Relaxed structures: amorphous Zr64Co36

A learned potential made each cell by melting and quenching, and DFT then relaxed it at 0 K.

A cell of the glass, with its volume free (36 Co and 64 Zr atoms), relaxed in r2SCAN:
100
Lattice="12.2186 0 0 0 12.2186 0 0 0 12.2186" pbc="T T T"
Zr 10.418 8.867 0.007
Zr 5.305 1.031 0.137
Zr 5.504 4.751 0.09
Zr 2.315 5.748 0.098
Zr 8.464 6.135 0.158
Zr 7.234 9.242 0.33
Co 10.571 11.674 0.656
Co 2.725 0.337 1.002
Zr 0.259 1.378 1.037
Co 7.54 3.527 1.008
Zr 4.257 9.84 0.952
Zr 9.406 1.874 1.203
Co 6.435 7.326 1.397
Co 0.907 4.069 1.487
Zr 11.373 6.356 1.688
Zr 1.603 8.291 1.811
Zr 7.316 12.083 1.935
Co 3.725 4.472 2.035
Co 9.009 10.421 2.103
Co 1.883 10.739 2.183
Co 9.452 4.808 2.323
Zr 4.343 6.939 2.548
Zr 5.606 2.612 2.633
Zr 11.392 9.887 2.775
Zr 7.057 5.327 2.88
Zr 8.81 8.027 2.885
Zr 2.377 2.51 3.066
Zr 4.034 12.025 3.205
Co 0.938 0.269 3.332
Zr 11.493 3.331 3.25
Zr 10.581 0.436 3.399
Zr 6.29 9.691 3.482
Zr 1.461 5.467 3.776
Co 12.106 7.584 3.887
Zr 8.524 2.883 4.058
Zr 3.606 9.176 4.28
Co 6.476 7.34 4.39
Zr 10.139 5.888 4.615
Zr 4.372 4.721 4.683
Co 4.074 1.782 4.76
Zr 8.845 10.81 4.835
Zr 1.179 10.385 4.897
Co 2.135 7.423 5.129
Zr 6.412 0.657 5.225
Co 6.273 3.247 5.267
Co 2.005 3.56 5.539
Co 11.352 11.5 5.646
Zr 1.005 1.234 5.806
Zr 11.221 8.689 5.978
Zr 7.294 5.5 6.135
Zr 9.804 1.355 6.313
Zr 11.838 4.003 6.36
Co 0.191 6.592 6.447
Zr 8.257 8.359 6.416
Zr 3.553 11.782 6.358
Zr 4.805 7.312 6.47
Co 9.228 3.98 6.68
Zr 5.992 10.037 6.731
Zr 4.077 2.659 6.985
Co 7.842 11.842 6.993
Zr 2.408 5.38 7.196
Zr 2.105 8.496 7.433
Co 5.358 4.941 7.466
Zr 7.264 2.631 7.696
Zr 10.086 6.243 7.769
Co 11.501 1.018 7.87
Zr 10.025 10.802 7.969
Co 6.729 7.351 8.271
Co 3.69 10.296 8.365
Zr 1.023 11.363 8.442
Co 3.221 0.76 8.582
Zr 1.309 2.526 8.781
Zr 5.934 0.1 8.915
Co 7.53 10.35 8.928
Co 8.906 0.698 8.974
Zr 10.19 3.299 8.973
Zr 11.768 8.48 9.316
Zr 7.489 5.171 9.511
Zr 4.404 6.159 9.53
Zr 0.418 5.532 9.715
Zr 4.729 2.878 9.76
Zr 8.635 8.276 9.813
Zr 5.394 9.108 9.828
Co 2.717 4.398 10.036
Co 10.871 10.547 10.35
Zr 11.184 0.919 10.495
Co 10.37 6.35 10.521
Zr 3.46 11.514 10.649
Zr 2.358 8.38 10.669
Co 1.506 0.824 10.805
Zr 7.815 2.283 10.809
Co 6.466 7.042 11.019
Co 0.551 3.279 11.1
Co 6.084 11.168 11.242
Zr 8.627 11.462 11.161
Co 0.276 7.373 11.723
Zr 0.678 10.748 11.928
Zr 10.74 4.061 11.983
Zr 2.829 2.724 12.131
Co 4.308 7.464 12.075

A cell of the glass, with its volume free (36 Co and 64 Zr atoms), relaxed in r2SCAN:
100
Lattice="12.2258 0 0 0 12.2258 0 0 0 12.2258" pbc="T T T"
Zr 4.905 9.009 0.068
Zr 5.626 1.261 0.418
Zr 4.152 6.173 0.529
Co 0.835 0.944 0.557
Zr 7.635 6.997 0.667
Zr 3.272 11.432 0.722
Zr 1.752 8.322 0.82
Zr 2.934 3.148 0.887
Zr 9.51 10.096 0.981
Co 6.146 11.024 0.985
Zr 6.233 4.125 1.365
Zr 8.946 2.927 1.538
Co 1.831 5.302 1.733
Zr 11.82 6.253 1.692
Co 11.701 9.214 1.69
Co 9.306 5.368 1.832
Zr 12.129 2.985 1.864
Co 5.569 7.186 2.18
Zr 8.076 0.118 2.356
Co 1.567 10.617 2.425
Co 4.573 2.162 2.638
Zr 6.982 9.279 2.841
Zr 11.393 11.794 2.827
Zr 2.091 0.855 2.917
Zr 3.86 9.301 3.028
Co 2.849 7.117 3.096
Zr 9.806 7.779 3.123
Co 2.119 3.279 3.364
Zr 4.27 4.983 3.439
Co 10.323 1.948 3.484
Co 9.329 10.34 3.589
Zr 5.223 12.062 3.575
Zr 7.304 5.959 3.871
Zr 0.678 8.692 3.933
Zr 10.214 4.489 3.979
Zr 7.054 2.773 4.167
Zr 1.303 5.41 4.404
Co 5.325 7.461 4.472
Co 11.462 6.733 4.737
Zr 0.328 2.414 5.029
Zr 3.865 2.259 5.107
Co 8.122 8.142 5.068
Zr 2.623 10.987 5.316
Zr 9.297 0.414 5.36
Co 6.686 0.722 5.475
Zr 3.216 7.592 5.676
Co 4.846 9.672 5.683
Zr 10.383 9.391 5.804
Zr 7.312 10.395 5.809
Co 7.711 4.617 6.179
Zr 12.136 11.822 6.221
Co 11.874 4.647 6.259
Zr 5.035 4.876 6.317
Zr 9.617 6.42 6.376
Co 2.31 4.093 6.55
Co 2.26 1.029 6.588
Zr 9.976 3.18 6.727
Zr 6.358 7.386 6.826
Co 1.063 9.656 6.815
Zr 0.417 7.347 7.031
Zr 4.924 12.058 7.105
Zr 6.945 2.47 7.387
Co 9.552 11.066 7.454
Zr 0.695 2.289 8.087
Zr 3.823 2.588 8.185
Co 6.182 9.847 8.241
Zr 8.586 8.733 8.419
Zr 3.917 9.012 8.355
Zr 3.096 5.796 8.599
Zr 2.045 11.456 8.59
Co 5.921 4.518 8.661
Zr 11.795 5.11 8.797
Zr 8.367 5.247 8.815
Co 10.664 7.363 8.777
Zr 11.45 10.022 8.789
Zr 7.552 11.938 8.759
Zr 10.263 0.831 8.869
Co 10.066 3.302 9.339
Co 5.771 1.55 9.546
Co 2.127 3.652 9.785
Zr 1.313 8.173 9.867
Co 0.146 0.309 9.979
Zr 5.93 6.996 9.968
Zr 4.989 11.419 10.274
Co 8.502 7.185 10.475
Co 9.84 10.98 10.54
Zr 7.854 2.579 10.618
Co 3.438 7.436 10.676
Zr 2.6 1.245 10.779
Zr 4.731 3.886 10.751
Co 2.798 10.061 10.796
Zr 12.065 2.76 10.97
Zr 7.58 9.762 11.071
Co 7.107 5.016 11.251
Zr 10.709 8.069 11.268
Zr 1.439 5.446 11.413
Zr 9.885 4.979 11.54
Co 7.773 0.11 11.56
Zr 0.312 10.806 11.843
Zr 10.276 0.752 12.157

A cell of the glass, with its volume free (36 Co and 64 Zr atoms), relaxed in r2SCAN:
100
Lattice="12.2066 0 0 0 12.2066 0 0 0 12.2066" pbc="T T T"
Zr 0.866 1.102 0.568
Co 1.608 8.526 0.683
Zr 10.15 0.789 0.757
Co 7.529 1.508 0.815
Zr 3.721 2.288 0.771
Zr 5.978 6.901 0.772
Zr 9.274 3.833 1.015
Zr 10.261 9.673 1.204
Zr 0.836 4.149 1.358
Co 2.913 12.081 1.397
Co 7.716 9.093 1.49
Zr 3.799 9.443 1.516
Co 4.577 4.601 1.643
Zr 11.975 7.079 1.658
Co 7.083 4.929 1.843
Zr 5.516 12.021 1.801
Zr 2.884 6.526 2.036
Zr 0.95 10.623 1.981
Zr 8.814 6.925 2.114
Zr 8.186 11.54 2.308
Co 11.408 2.352 2.405
Co 10.786 4.976 2.771
Zr 6.2 2.734 2.901
Co 3.995 1.357 3.27
Zr 6.092 9.189 3.56
Co 11.281 9.183 3.59
Zr 10.998 11.876 3.61
Zr 1.44 1.282 3.726
Zr 9.111 1.928 3.706
Zr 3.179 3.851 3.674
Co 1.039 5.554 3.757
Zr 5.76 5.912 3.835
Co 3.951 8.026 3.93
Zr 1.443 8.508 4.075
Zr 3.628 11.243 4.133
Zr 8.588 4.754 4.318
Zr 8.851 9.319 4.377
Zr 10.912 6.807 4.716
Zr 11.608 3.704 4.785
Co 1.053 10.951 4.944
Zr 6.857 12.067 5.043
Co 7.885 7.116 5.226
Co 6.939 3.144 5.412
Co 9.341 12.177 5.545
Zr 4.738 1.959 5.738
Zr 2.606 6.134 5.718
Co 4.569 4.49 5.768
Co 5.118 7.225 5.856
Co 2.544 0.483 6.14
Zr 11.145 10.146 6.114
Zr 3.34 9.4 6.297
Zr 11.712 0.965 6.466
Zr 1.798 3.065 6.542
Co 12.148 5.545 6.746
Zr 6.55 9.141 6.749
Co 4.935 11.406 6.706
Zr 8.991 2.618 6.758
Co 9.712 5.298 6.766
Zr 6.798 5.46 6.927
Co 8.796 10.383 6.996
Zr 0.519 7.99 7.324
Zr 9.263 7.713 7.498
Zr 1.355 11.104 7.95
Co 9.789 0.363 8.146
Zr 4.025 7.121 8.202
Zr 3.947 4.115 8.268
Zr 7.282 11.863 8.256
Co 1.296 1.455 8.41
Zr 6.484 2.615 8.449
Zr 11.409 3.583 8.395
Zr 3.782 0.924 8.519
Co 11.014 6.51 8.921
Co 2.284 8.896 8.865
Zr 1.422 5.738 9.088
Zr 10.578 10.071 9.065
Zr 4.572 10.202 9.197
Zr 8.725 5.015 9.335
Co 7.887 9.506 9.33
Co 6.042 4.867 9.532
Zr 6.535 7.321 9.702
Zr 11.677 0.66 9.999
Zr 8.988 2.08 10.205
Co 4.502 2.761 10.401
Zr 1.604 3.036 10.446
Zr 0.223 8.153 10.659
Co 2.79 0.806 10.936
Zr 5.945 0.658 10.982
Zr 9.176 7.828 11.126
Zr 3.456 7.967 11.109
Zr 1.857 10.678 11.109
Zr 8.707 11.227 11.132
Zr 11.257 5.183 11.167
Zr 3.715 5.079 11.38
Co 11.507 10.655 11.492
Co 7.935 5.745 11.649
Co 11.31 2.706 11.704
Zr 6.293 9.622 11.707
Zr 6.473 3.607 11.828
Co 4.233 11.183 11.751
Co 1.401 6.112 11.881

A cell of the glass, with its volume free (36 Co and 64 Zr atoms), relaxed in r2SCAN:
100
Lattice="12.2291 0 0 0 12.2291 0 0 0 12.2291" pbc="T T T"
Zr 5.368 0.48 0.035
Zr 3.844 3.379 0.089
Zr 5.316 6.36 0.121
Zr 11.021 5.378 0.431
Zr 6.897 3.324 0.459
Co 3.474 10.801 0.52
Co 1.194 4.007 0.553
Co 7.173 8.298 0.878
Co 9.352 3.019 0.967
Co 10.148 11.124 1.049
Zr 9.657 8.44 1.129
Zr 0.309 8.858 1.107
Zr 3.24 8.433 1.531
Co 12.228 0.24 1.605
Zr 7.744 10.854 1.677
Co 0.743 6.354 1.821
Co 3.457 0.713 1.906
Co 7.407 1.121 1.875
Zr 8.111 5.812 1.87
Zr 1.658 2.382 2.284
Co 5.863 4.866 2.44
Zr 3.341 5.309 2.446
Zr 9.976 1.071 2.501
Zr 1.828 11.062 2.624
Zr 5.022 11.071 2.849
Zr 5.123 2.212 2.885
Zr 5.558 7.664 3.015
Zr 11.149 3.885 3.056
Zr 10.548 6.821 3.425
Zr 7.975 3.109 3.538
Zr 10.856 10.408 3.485
Co 1.15 5.064 3.622
Zr 1.094 8.093 3.828
Zr 8.151 8.724 4.031
Co 7.319 6.205 4.263
Zr 12.207 1.311 4.604
Zr 8.044 12.114 4.719
Zr 3.104 0.5 4.875
Co 6.211 10.172 4.933
Co 9.979 2.631 5.107
Zr 5.579 4.608 5.107
Zr 2.451 3.43 5.154
Zr 3.634 9.63 5.231
Co 5.211 2.039 5.405
Zr 3.038 6.444 5.492
Zr 9.211 5.026 5.589
Zr 0.018 5.736 5.687
Co 10.164 10.903 5.892
Zr 10.669 8.405 6.025
Zr 5.98 7.675 6.111
Zr 0.707 10.753 6.213
Co 1.43 8.183 6.337
Co 8.434 7.283 6.548
Zr 5.549 12.103 6.624
Co 1.188 1.075 6.658
Zr 7.498 2.436 6.703
Zr 10.461 0.951 7.047
Zr 7.92 9.842 7.037
Co 2.929 11.412 7.197
Co 2.699 4.474 7.318
Zr 0.146 3.331 7.432
Co 5.243 3.73 7.44
Co 4.646 6.092 7.426
Co 5.254 9.882 7.51
Co 8.301 0.033 7.58
Co 9.585 3.591 7.721
Zr 3.402 1.979 7.775
Zr 7.242 5.307 8.147
Co 12.089 8.134 8.066
Zr 3.281 8.453 8.106
Zr 10.428 5.946 8.404
Zr 10.643 10.333 8.517
Zr 1.37 6.124 8.636
Co 1.08 9.981 8.739
Co 9.013 8.122 8.848
Zr 0.81 0.362 9.049
Co 8.517 1.82 9.109
Zr 6.239 8.143 9.254
Co 11.13 2.426 9.497
Zr 3.867 11.3 9.502
Zr 6.817 11.663 9.502
Zr 6.099 2.586 9.626
Zr 4.237 5.173 9.621
Co 10.177 0.277 9.699
Zr 1.596 3.301 10.23
Co 3.791 1.643 10.318
Co 11.897 5.051 10.345
Zr 9.195 3.832 10.53
Co 3.895 7.658 10.533
Zr 11.421 7.852 10.581
Co 6.63 4.959 10.669
Zr 8.682 9.821 10.882
Zr 2.084 9.332 11.008
Zr 8.35 6.785 11.086
Zr 11.608 11.123 11.397
Zr 8.753 0.758 11.745
Zr 1.955 6.189 11.81
Zr 5.433 9.609 11.8
Zr 2.15 0.528 11.914
Zr 11.588 2.164 12.138

A cell of the glass, with its volume free (36 Co and 64 Zr atoms), relaxed in r2SCAN:
100
Lattice="12.2519 0 0 0 12.2519 0 0 0 12.2519" pbc="T T T"
Zr 8.809 3.802 0.108
Zr 3.786 10.794 0.324
Zr 6.771 11.917 0.584
Zr 11.352 9.414 0.667
Co 9.386 11.192 0.683
Zr 0.581 6.435 0.809
Co 1.533 11.955 0.785
Co 3.168 6.392 0.866
Co 10.985 2.549 1.303
Co 6.753 2.566 1.264
Co 0.52 4.001 1.338
Zr 5.331 7.972 1.305
Zr 4.384 1.578 1.387
Zr 5.074 4.808 1.461
Zr 8.072 9.147 1.645
Co 1.331 9.668 1.784
Zr 7.747 5.87 1.89
Co 10.082 7.591 2.047
Zr 1.365 1.743 2.127
Zr 8.929 1.074 2.217
Co 5.339 10.438 2.186
Co 3.097 3.879 2.45
Zr 10.608 5.173 2.406
Zr 11.775 11.623 2.724
Co 8.743 3.4 2.844
Zr 2.879 7.952 2.993
Zr 2.89 11.186 3.235
Co 6.283 6.645 3.503
Zr 12.058 8.265 3.57
Zr 5.986 0.113 3.66
Zr 1.205 4.903 3.723
Zr 11.159 2.529 3.948
Zr 6.11 3.241 3.85
Zr 9.019 10.676 4.156
Zr 8.795 7.504 4.324
Zr 6.007 9.13 4.279
Zr 3.319 2.37 4.512
Zr 4.164 5.701 4.566
Co 10.499 0.245 5.024
Zr 8.505 4.506 5.005
Co 11.62 10.435 5.122
Co 1.713 6.913 5.232
Zr 8.218 1.39 5.287
Zr 1.12 0.387 5.405
Co 4.028 8.448 5.553
Co 0.769 2.909 5.724
Zr 1.694 9.382 5.845
Co 5.57 1.417 5.932
Zr 11.337 5.312 5.919
Co 6.82 11.397 5.896
Zr 4.005 11.376 6.102
Co 8.131 9.014 6.213
Co 4.677 3.949 6.343
Zr 6.541 6.387 6.513
Zr 10.774 8.537 6.666
Zr 10.8 2.065 6.905
Co 9.044 6.64 6.864
Zr 2.094 4.477 6.954
Zr 8.988 11.21 7.233
Co 0.681 6.681 7.297
Zr 6.779 3.068 7.384
Co 9.303 4.22 7.374
Zr 5.965 9.37 7.362
Zr 3.381 1.798 7.527
Zr 3.663 7.118 7.607
Zr 12.082 11.217 7.688
Co 2.224 11.815 8.167
Zr 5.858 0.105 8.328
Co 12.026 4.057 8.296
Zr 0.943 8.596 8.825
Zr 10.709 6.062 8.945
Zr 8.395 8.23 8.852
Co 5.926 7.469 8.996
Zr 0.539 1.612 9.107
Zr 4.532 4.322 9.063
Co 10.553 0.297 9.235
Zr 3.584 10.115 9.275
Zr 7.582 5.369 9.443
Zr 9.374 2.607 9.458
Co 2.13 3.367 9.607
Zr 1.587 5.832 9.793
Zr 10.602 9.81 10.075
Zr 8.307 11.873 10.219
Zr 3.21 1.005 10.6
Zr 6.189 9.501 10.753
Zr 0.975 11.026 10.757
Co 5.336 11.956 10.808
Zr 6.293 2.281 10.924
Zr 4.521 6.71 10.873
Co 12.085 7.687 10.907
Zr 11.819 3.917 11.158
Co 8.618 9.482 11.455
Co 6.415 4.862 11.595
Co 1.107 1.888 11.695
Co 7.04 7.135 11.695
Co 8.726 1.465 11.834
Zr 9.649 6.978 11.767
Zr 11.127 0.553 11.91
Zr 2.191 8.477 11.859
Zr 2.711 3.922 12.047

A cell of the glass, with its volume free (36 Co and 64 Zr atoms), relaxed in r2SCAN:
100
Lattice="12.2265 0 0 0 12.2265 0 0 0 12.2265" pbc="T T T"
Zr 2.869 11.676 0.027
Co 5.869 4.332 0.118
Co 4.223 6.143 0.069
Zr 5.013 1.89 0.497
Co 10.623 2.493 0.59
Zr 1.945 7.595 0.97
Zr 1.76 2.227 1.058
Zr 8.027 2.961 1.149
Co 10.4 10.152 1.05
Zr 8.82 12.194 1.307
Co 3.313 9.755 1.537
Zr 11.811 4.584 1.714
Zr 6.601 6.164 1.654
Zr 5.68 11.052 1.66
Zr 3.282 4.763 1.915
Zr 8.096 8.981 2.027
Zr 0.625 10.765 1.975
Co 3.672 0.142 2.323
Co 6.514 1.119 2.339
Zr 11.201 7.923 2.253
Zr 11.449 1.359 2.588
Co 3.864 2.353 2.906
Zr 4.143 7.759 2.882
Co 9.917 3.103 3.09
Zr 5.915 3.604 3.155
Co 1.472 8.764 3.29
Co 1.523 3.506 3.354
Zr 9.02 5.37 3.476
Co 7.463 11.129 3.617
Zr 10.087 10.822 3.74
Zr 1.422 6.375 3.913
Zr 1.893 0.997 4.08
Zr 3.162 10.529 4.109
Zr 8.226 1.617 4.224
Co 6.953 6.724 4.418
Co 0.285 11.213 4.403
Zr 5.247 0.578 4.481
Co 10.972 6.547 4.479
Zr 11.785 4.078 4.816
Zr 6.04 9.245 4.82
Zr 4.635 5.927 5.05
Zr 8.88 8.233 5.067
Zr 3.403 3.3 5.318
Zr 12.091 8.808 5.368
Co 9.406 3.579 5.568
Zr 10.941 1.06 5.691
Zr 6.973 4.298 5.848
Zr 3.115 8.327 5.967
Zr 8.057 11.412 6.132
Co 0.941 2.265 6.197
Co 3.408 0.951 6.401
Co 10.794 10.765 6.485
Zr 1.234 11.51 6.626
Co 11.885 6.629 6.83
Zr 9.546 5.815 6.94
Zr 1.792 5.48 7.139
Zr 4.642 11.161 7.107
Zr 5.768 1.843 7.26
Zr 6.642 7.154 7.277
Co 6.982 9.62 7.365
Zr 8.746 2.118 7.64
Zr 11.491 3.596 7.79
Co 3.99 6.955 7.877
Zr 9.92 8.88 8.006
Zr 4.638 4.62 8.075
Zr 1.092 8.54 8.22
Zr 2.158 2.325 8.292
Co 7.432 4.609 8.288
Co 9.406 11.701 8.269
Zr 11.591 0.745 8.708
Co 11.787 10.46 9.008
Zr 4.553 9.062 9.118
Zr 7.052 11.907 9.27
Co 9.569 4.129 9.393
Co 1.566 4.602 9.443
Zr 2.063 11.239 9.442
Zr 11.575 6.202 9.541
Co 8.655 6.424 9.526
Zr 4.427 0.864 9.786
Zr 7.44 8.899 9.851
Zr 6.733 3.009 10.229
Zr 2.716 6.8 10.228
Zr 6.122 6.113 10.353
Zr 9.718 10.96 10.628
Zr 9.388 1.778 10.729
Co 2.016 1.398 10.764
Zr 12.162 3.374 10.916
Zr 3.47 3.828 10.972
Co 2.849 9.327 11.025
Co 5.105 10.93 11.036
Zr 0.355 9.297 11.23
Zr 9.882 8.091 11.536
Co 7.039 0.442 11.725
Zr 9.193 5.108 11.746
Zr 11.956 0.323 11.791
Co 7.631 7.438 12.013
Co 1.521 5.209 12.08
Co 11.915 6.601 12.135
Co 7.544 10.299 12.051
Zr 5.119 8.53 12.195
